Relaxed crystal structures

RhAsS (P213), relaxed in r2SCAN:
{"group": "P2_13", "cell": {"a": 5.808}, "sites": [["Rh", "4a", 0.2525, 0.2525, 0.2525], ["As", "4a", 0.6346, 0.6346, 0.6346], ["S", "4a", 0.8629, 0.8629, 0.8629]]}

Os2SbS3 (C2/m), relaxed in r2SCAN:
{"group": "C2/m", "cell": {"a": 9.909, "b": 7.13, "c": 5.94, "beta": 93.72}, "sites": [["Os", "4g", 0, 0.2011, 0], ["Os", "4i", 0.2522, 0, 0.5161], ["Sb", "4i", 0.3683, 0, 0.137], ["S", "4i", 0.1624, 0, 0.8675], ["S", "8j", 0.1099, 0.2335, 0.3672]]}

RhAsS (Pmn21), relaxed in r2SCAN:
{"group": "Pmn2_1", "cell": {"a": 3.661, "b": 4.743, "c": 5.817}, "sites": [["Rh", "2a", 0, 0.7471, 0], ["As", "2a", 0, 0.952, 0.3805], ["S", "2a", 0, 0.5611, 0.6186]]}

IrSbS (P21/c), no spin, relaxed in r2SCAN:
{"group": "P2_1/c", "cell": {"a": 6.26, "b": 6.072, "c": 6.267, "beta": 103.6}, "sites": [["Ir", "4e", 0.266, 0.0116, 0.2576], ["Sb", "4e", 0.1489, 0.6238, 0.3544], ["S", "4e", 0.3576, 0.3767, 0.1475]]}

RhGeS (P21/c), relaxed in r2SCAN:
{"group": "P2_1/c", "cell": {"a": 5.933, "b": 5.962, "c": 5.987, "beta": 111.12}, "sites": [["Rh", "4e", 0.2834, 0.0038, 0.2993], ["Ge", "4e", 0.1472, 0.6298, 0.3748], ["S", "4e", 0.34, 0.3759, 0.1887]]}

Ir2S3 (R-3c), relaxed in r2SCAN:
{"group": "R-3c", "cell": {"a": 5.998, "c": 15.776}, "sites": [["Ir", "12c", 0, 0, 0.3516], ["S", "18e", 0.2969, 0, 0.25]]}

RhOsS3 (R32), relaxed in r2SCAN:
{"group": "R32", "cell": {"a": 6.091, "c": 15.255}, "sites": [["Os", "6c", 0, 0, 0.0893], ["Rh", "6c", 0, 0, 0.4001], ["S", "9d", 0.3119, 0, 0], ["S", "9e", 0.6913, 0, 0.5]]}

RhAsS (Pca21), no spin, relaxed in r2SCAN:
{"group": "Pca2_1", "cell": {"a": 5.808, "b": 5.818, "c": 5.8}, "sites": [["Rh", "4a", 0.9999, 0.2531, 0], ["As", "4a", 0.6144, 0.866, 0.6145], ["S", "4a", 0.3867, 0.6366, 0.3875]]}

FeSbS (P21/c), relaxed in r2SCAN:
{"group": "P2_1/c", "cell": {"a": 6.018, "b": 5.908, "c": 5.996, "beta": 112.19}, "sites": [["Fe", "4e", 0.3014, 0.0168, 0.3029], ["Sb", "4e", 0.1473, 0.6318, 0.3694], ["S", "4e", 0.3585, 0.363, 0.1712]]}

FeSbS (P21/c), relaxed in PBEsol:
{"group": "P2_1/c", "cell": {"a": 5.974, "b": 5.841, "c": 5.954, "beta": 112.71}, "sites": [["Fe", "4e", 0.3027, 0.0185, 0.3031], ["Sb", "4e", 0.1472, 0.6334, 0.3686], ["S", "4e", 0.3584, 0.3594, 0.17]]}
